Relaxed surfaces of NaFeGa4O8 (P2/m)

Miller indices refer to the conventional cell with roughly a = 12.4 Å, b = 3.0 Å, c = 18.7 Å, beta = 121.8°. A slab's termination, or an adsorbate's site, needn't be the most stable one. Unless it was free, the lattice is the bulk crystal's, which may come from another functional.

A (001) slab (8 Fe, 32 Ga, 8 Na and 64 O atoms), relaxed in r2SCAN+U:
112
Lattice="6.0455 0 0 0 12.3983 0 0 0 30.2314" pbc="T T F"
O 0.04 0.952 7.598
O 3.063 0.952 7.598
O 1.542 7.283 7.594
O 4.565 7.283 7.594
O 1.521 3.768 8.215
O 4.544 3.768 8.215
O 0.03 9.985 8.264
O 3.053 9.985 8.264
Fe 0.026 2.59 8.386
Fe 3.048 2.59 8.386
Ga 1.541 8.854 8.46
Ga 4.564 8.854 8.46
Fe 1.541 5.74 8.558
Fe 4.564 5.74 8.558
Ga 0.03 11.894 8.65
Ga 3.052 11.894 8.65
O 0.028 5.88 9.691
O 3.051 5.88 9.691
O 1.541 11.977 9.727
O 4.564 11.977 9.727
O 0.026 2.087 10.289
O 3.049 2.087 10.289
O 1.54 8.357 10.302
O 4.562 8.357 10.302
Ga 1.539 1.125 11.137
Ga 4.561 1.125 11.137
Ga 0.028 7.351 11.126
Ga 3.05 7.351 11.126
Na 0.065 4.178 11.261
Na 3.087 4.178 11.261
Na 1.515 10.374 11.352
Na 4.537 10.374 11.352
O 0.027 0.045 11.92
O 3.05 0.045 11.92
O 1.539 6.273 11.903
O 4.562 6.273 11.903
O 1.538 2.367 12.753
O 4.561 2.367 12.753
O 0.028 8.572 12.76
O 3.051 8.572 12.76
Ga 1.541 5.638 13.603
Ga 4.564 5.638 13.603
Ga 0.026 11.833 13.627
Ga 3.048 11.833 13.627
O 0.03 4.578 13.689
O 3.052 4.578 13.689
O 1.537 10.773 13.724
O 4.56 10.773 13.724
Ga 0.027 2.605 13.932
Ga 3.05 2.605 13.932
Ga 1.54 8.791 13.947
Ga 4.562 8.791 13.947
O 0.027 0.811 14.846
O 3.05 0.811 14.846
O 1.54 6.992 14.849
O 4.563 6.992 14.849
O 1.54 2.87 15.382
O 4.563 2.87 15.382
O 0.027 9.052 15.386
O 3.05 9.052 15.386
Ga 1.54 1.072 16.284
Ga 4.562 1.072 16.284
Ga 0.027 7.257 16.299
Ga 3.05 7.257 16.299
O 0.03 5.284 16.542
O 3.052 5.284 16.542
O 1.537 11.488 16.508
O 4.56 11.488 16.508
Ga 1.541 4.224 16.628
Ga 4.564 4.224 16.628
Ga 0.026 10.427 16.605
Ga 3.048 10.427 16.605
O 0.028 1.29 17.471
O 3.051 1.29 17.471
O 1.538 7.495 17.478
O 4.561 7.495 17.478
O 1.539 3.59 18.328
O 4.562 3.59 18.328
O 0.027 9.818 18.312
O 3.05 9.818 18.312
Na 1.515 11.887 18.88
Na 4.537 11.887 18.88
Na 0.065 5.684 18.971
Na 3.087 5.684 18.971
Ga 0.028 2.512 19.105
Ga 3.05 2.512 19.105
Ga 1.539 8.738 19.094
Ga 4.561 8.738 19.094
O 1.54 1.505 19.93
O 4.562 1.505 19.93
O 0.026 7.776 19.942
O 3.049 7.776 19.942
O 0.028 3.983 20.54
O 3.051 3.983 20.54
O 1.541 10.284 20.505
O 4.564 10.284 20.505
Ga 0.03 10.367 21.581
Ga 3.052 10.367 21.581
Fe 1.541 4.122 21.674
Fe 4.564 4.122 21.674
Ga 1.541 1.009 21.771
Ga 4.564 1.009 21.771
Fe 0.026 7.272 21.846
Fe 3.048 7.272 21.846
O 1.521 6.094 22.017
O 4.544 6.094 22.017
O 0.03 12.276 21.968
O 3.053 12.276 21.968
O 1.542 2.58 22.637
O 4.565 2.58 22.637
O 0.04 8.91 22.634
O 3.063 8.91 22.634

A (001) slab (8 Fe, 32 Ga, 8 Na and 64 O atoms), relaxed in r2SCAN+U:
112
Lattice="6.0455 0 0 0 12.3983 0 0 0 30.1995" pbc="T T F"
O 1.515 2.295 7.576
O 4.538 2.295 7.576
O 0.004 8.494 7.595
O 3.026 8.494 7.595
O 1.51 11.247 8.243
O 4.533 11.247 8.243
O 0.005 5.045 8.258
O 3.028 5.045 8.258
Ga 1.517 3.884 8.428
Ga 4.54 3.884 8.428
Ga 3.021 10.087 8.432
Ga 6.044 10.087 8.432
Ga 1.513 0.809 8.585
Ga 4.536 0.809 8.585
Ga 0 7.012 8.613
Ga 3.023 7.012 8.613
O 0.002 0.808 9.692
O 3.025 0.808 9.692
O 1.512 7.011 9.715
O 4.534 7.011 9.715
O 1.518 3.425 10.278
O 4.541 3.425 10.278
O 3.019 9.659 10.292
O 6.042 9.659 10.292
Na 0.032 5.313 11.006
Na 3.055 5.313 11.006
Na 1.507 11.521 11.004
Na 4.53 11.521 11.004
Ga 0.003 2.345 11.121
Ga 3.026 2.345 11.121
Ga 1.508 8.6 11.159
Ga 4.531 8.6 11.159
O 1.514 1.343 11.875
O 4.536 1.343 11.875
O 3.02 7.576 11.877
O 6.043 7.576 11.877
O 0.014 3.553 12.708
O 3.037 3.553 12.708
O 1.503 9.808 12.744
O 4.526 9.808 12.744
Ga 1.505 0.678 13.576
Ga 4.527 0.678 13.576
O 1.495 5.815 13.636
O 4.517 5.815 13.636
Fe 3.021 6.901 13.602
Fe 6.044 6.901 13.602
O 3.016 12.031 13.617
O 6.039 12.031 13.617
Fe 1.536 3.825 13.891
Fe 4.558 3.825 13.891
Ga 3.014 10.087 13.908
Ga 6.037 10.087 13.908
O 2.997 8.314 14.827
O 6.02 8.314 14.827
O 1.503 1.996 14.85
O 4.526 1.996 14.85
O 1.503 10.402 15.349
O 4.526 10.402 15.349
O 2.997 4.084 15.373
O 6.02 4.084 15.373
Ga 3.014 2.311 16.291
Ga 6.037 2.311 16.291
Fe 1.536 8.573 16.308
Fe 4.558 8.573 16.308
O 3.016 0.367 16.583
O 6.039 0.367 16.583
Fe 3.021 5.498 16.598
Fe 6.044 5.498 16.598
O 1.495 6.583 16.563
O 4.517 6.583 16.563
Ga 1.505 11.72 16.623
Ga 4.527 11.72 16.623
O 1.503 2.591 17.455
O 4.526 2.591 17.455
O 0.014 8.846 17.491
O 3.037 8.846 17.491
O 3.02 4.822 18.322
O 6.043 4.822 18.322
O 1.514 11.056 18.325
O 4.536 11.056 18.325
Ga 1.508 3.798 19.041
Ga 4.531 3.798 19.041
Ga 0.003 10.053 19.078
Ga 3.026 10.053 19.078
Na 1.507 0.877 19.196
Na 4.53 0.877 19.196
Na 0.032 7.085 19.194
Na 3.055 7.085 19.194
O 3.019 2.739 19.908
O 6.042 2.739 19.908
O 1.518 8.973 19.922
O 4.541 8.973 19.922
O 1.512 5.388 20.484
O 4.534 5.388 20.484
O 0.002 11.59 20.508
O 3.025 11.59 20.508
Ga 0 5.386 21.586
Ga 3.023 5.386 21.586
Ga 1.513 11.589 21.614
Ga 4.536 11.589 21.614
Ga 3.021 2.311 21.767
Ga 6.044 2.311 21.767
Ga 1.517 8.515 21.772
Ga 4.54 8.515 21.772
O 0.005 7.353 21.941
O 3.028 7.353 21.941
O 1.51 1.152 21.956
O 4.533 1.152 21.956
O 0.004 3.904 22.604
O 3.026 3.904 22.604
O 1.515 10.103 22.624
O 4.538 10.103 22.624

A (10-1) slab (8 Fe, 32 Ga, 8 Na and 64 O atoms), relaxed in r2SCAN+U:
112
Lattice="6.0455 0 0 0 16.1057 0 0 0 27.2793" pbc="T T F"
O 3.021 1.149 7.324
O 6.044 1.149 7.324
O 1.508 9.608 7.403
O 4.531 9.608 7.403
Na 1.507 11.952 7.775
Na 4.53 11.952 7.775
Ga 1.51 1.438 8.201
Ga 4.533 1.438 8.201
Ga 3.019 9.42 8.369
Ga 6.042 9.42 8.369
O 1.518 2.958 9.308
O 4.54 2.958 9.308
O 3.019 11.07 9.329
O 6.041 11.07 9.329
O 0 7.951 9.549
O 3.023 7.951 9.549
O 1.503 13.473 9.506
O 4.526 13.473 9.506
O 1.505 16.02 9.52
O 4.528 16.02 9.52
O 0.006 5.431 9.681
O 3.029 5.431 9.681
Ga 3.015 14.689 9.721
Ga 6.038 14.689 9.721
Ga 1.517 6.547 9.786
Ga 4.539 6.547 9.786
Ga 0.007 3.537 10.326
Ga 3.029 3.537 10.326
Ga 1.507 11.552 10.555
Ga 4.53 11.552 10.555
O 0.015 1.772 11.349
O 3.038 1.772 11.349
Fe 1.534 0.634 11.432
Fe 4.557 0.634 11.432
O 1.511 9.753 11.377
O 4.533 9.753 11.377
Ga 0 8.624 11.546
Ga 3.023 8.624 11.546
O 1.515 7.141 11.637
O 4.538 7.141 11.637
O 2.993 15.174 11.586
O 6.015 15.174 11.586
O 1.52 4.079 11.709
O 4.542 4.079 11.709
O 3.019 12.133 11.696
O 6.042 12.133 11.696
Ga 1.516 5.608 12.688
Ga 4.539 5.608 12.688
Fe 3.02 13.698 12.721
Fe 6.043 13.698 12.721
Na 0.015 3.035 13.322
Na 3.037 3.035 13.322
O 1.496 0.667 13.492
O 4.518 0.667 13.492
O 0.005 8.634 13.528
O 3.027 8.634 13.528
O 0.005 5.52 13.751
O 3.027 5.52 13.751
O 1.496 13.486 13.788
O 4.518 13.486 13.788
Na 0.015 11.119 13.957
Na 3.037 11.119 13.957
Fe 3.02 0.455 14.558
Fe 6.043 0.455 14.558
Ga 1.516 8.546 14.591
Ga 4.539 8.546 14.591
O 3.019 2.021 15.583
O 6.042 2.021 15.583
O 1.515 7.012 15.642
O 4.538 7.012 15.642
O 1.52 10.075 15.571
O 4.542 10.075 15.571
Ga 0 5.53 15.733
Ga 3.023 5.53 15.733
O 2.993 15.085 15.693
O 6.015 15.085 15.693
Fe 1.534 13.52 15.847
Fe 4.557 13.52 15.847
O 1.511 4.401 15.902
O 4.533 4.401 15.902
O 0.015 12.382 15.93
O 3.038 12.382 15.93
Ga 1.507 2.602 16.724
Ga 4.53 2.602 16.724
Ga 0.007 10.616 16.953
Ga 3.029 10.616 16.953
Ga 1.517 7.606 17.493
Ga 4.539 7.606 17.493
O 0.006 8.722 17.599
O 3.029 8.722 17.599
Ga 3.015 15.57 17.558
Ga 6.038 15.57 17.558
O 0 6.202 17.731
O 3.023 6.202 17.731
O 1.503 0.681 17.773
O 4.526 0.681 17.773
O 1.505 14.24 17.76
O 4.528 14.24 17.76
O 3.019 3.084 17.951
O 6.041 3.084 17.951
O 1.518 11.195 17.972
O 4.54 11.195 17.972
Ga 3.019 4.733 18.91
Ga 6.042 4.733 18.91
Ga 1.51 12.716 19.078
Ga 4.533 12.716 19.078
Na 1.507 2.202 19.504
Na 4.53 2.202 19.504
O 1.508 4.546 19.876
O 4.531 4.546 19.876
O 3.021 13.005 19.955
O 6.044 13.005 19.955

A (100) slab (8 Fe, 32 Ga, 8 Na and 64 O atoms, net moment 0.9 μB), relaxed in r2SCAN+U with the first 44 atoms held:
112
Lattice="6.0455 0 0 0 18.7145 0 0 0 24.8799" pbc="T T F"
Na 1.508 2.929 10.974
Na 4.531 2.929 10.974
Ga 1.514 6.333 11.091
Ga 4.536 6.333 11.091
Ga 0 9.128 11.22
Ga 3.023 9.128 11.22
Fe 1.534 15.681 11.162
Fe 4.557 15.681 11.162
Ga 3.015 18.505 11.212
Ga 6.038 18.505 11.212
Na 0.015 12.519 11.353
Na 3.037 12.519 11.353
O 0.003 5.544 11.96
O 3.025 5.544 11.96
O 0.014 14.884 12.058
O 3.036 14.884 12.058
O 1.514 8.056 12.196
O 4.536 8.056 12.196
O 1.506 17.461 12.242
O 4.528 17.461 12.242
O 3.018 1.121 12.683
O 6.041 1.121 12.683
O 0.004 10.435 12.729
O 3.026 10.435 12.729
O 1.514 3.501 13.189
O 4.537 3.501 13.189
O 1.518 12.846 13.206
O 4.54 12.846 13.206
Ga 1.507 1.702 13.574
Ga 4.529 1.702 13.574
Ga 1.515 11.054 13.601
Ga 4.538 11.054 13.601
Ga 0.004 4.667 13.709
Ga 3.027 4.667 13.709
Ga 0.004 14.048 13.883
Ga 3.027 14.048 13.883
Ga 1.515 7.66 13.991
Ga 4.538 7.66 13.991
Ga 1.507 17.013 14.018
Ga 4.529 17.013 14.018
O 1.518 5.868 14.386
O 4.54 5.868 14.386
O 1.514 15.214 14.403
O 4.537 15.214 14.403
O 0.002 5.895 7.47
O 3.025 5.894 7.47
O 1.508 16.248 7.632
O 4.526 16.247 7.633
O 1.515 8.634 7.817
O 4.537 8.634 7.817
O 3.016 0.262 7.948
O 6.039 0.262 7.949
Ga 0.003 7.519 8.185
Ga 3.026 7.518 8.185
O 0.004 11.367 8.166
O 3.027 11.375 8.174
Fe 3.018 17.046 8.2
Fe 6.04 17.044 8.202
Ga 1.516 10.36 8.542
Ga 4.537 10.36 8.542
Ga 1.505 1.285 8.552
Ga 4.529 1.285 8.552
O 3.022 2.683 8.696
O 6.045 2.684 8.696
Ga 0.001 4.567 8.694
Ga 3.024 4.566 8.695
Fe 3.032 13.348 8.745
Fe 0.01 13.33 8.756
O 1.519 13.854 9.723
O 4.536 13.853 9.723
O 1.513 4.887 9.751
O 4.536 4.887 9.751
O 0.002 7.467 10.079
O 3.025 7.466 10.079
O 3.005 16.78 10.153
O 6.027 16.78 10.156
O 1.504 0.679 10.373
O 4.527 0.679 10.373
O 1.513 10.057 10.37
O 4.535 10.056 10.37
O 0.003 8.304 14.771
O 3.027 8.304 14.77
O 3.021 17.636 14.815
O 6.039 17.636 14.815
O 1.509 1.224 15.307
O 4.532 1.253 15.317
O 1.515 10.612 15.329
O 4.538 10.612 15.329
O 0.059 3.837 15.767
O 2.966 3.837 15.768
O 0.004 13.283 15.756
O 3.026 13.283 15.756
Na 0.012 6.632 16.428
Na 3.018 6.631 16.427
Na 0.006 15.819 16.443
Na 3.01 15.819 16.443
Ga 0.015 0.072 16.499
Ga 3.002 0.071 16.5
Fe 1.511 2.792 16.46
Fe 4.534 2.777 16.458
Ga 0.004 9.554 16.5
Ga 3.026 9.553 16.501
Ga 1.515 12.156 16.467
Ga 4.538 12.156 16.467
O 1.515 8.534 17.035
O 4.538 8.534 17.035
O 1.508 17.849 17.086
O 4.531 17.93 17.109
O 0.077 1.933 17.349
O 2.942 1.933 17.349
O 0.004 11.301 17.373
O 3.026 11.301 17.373
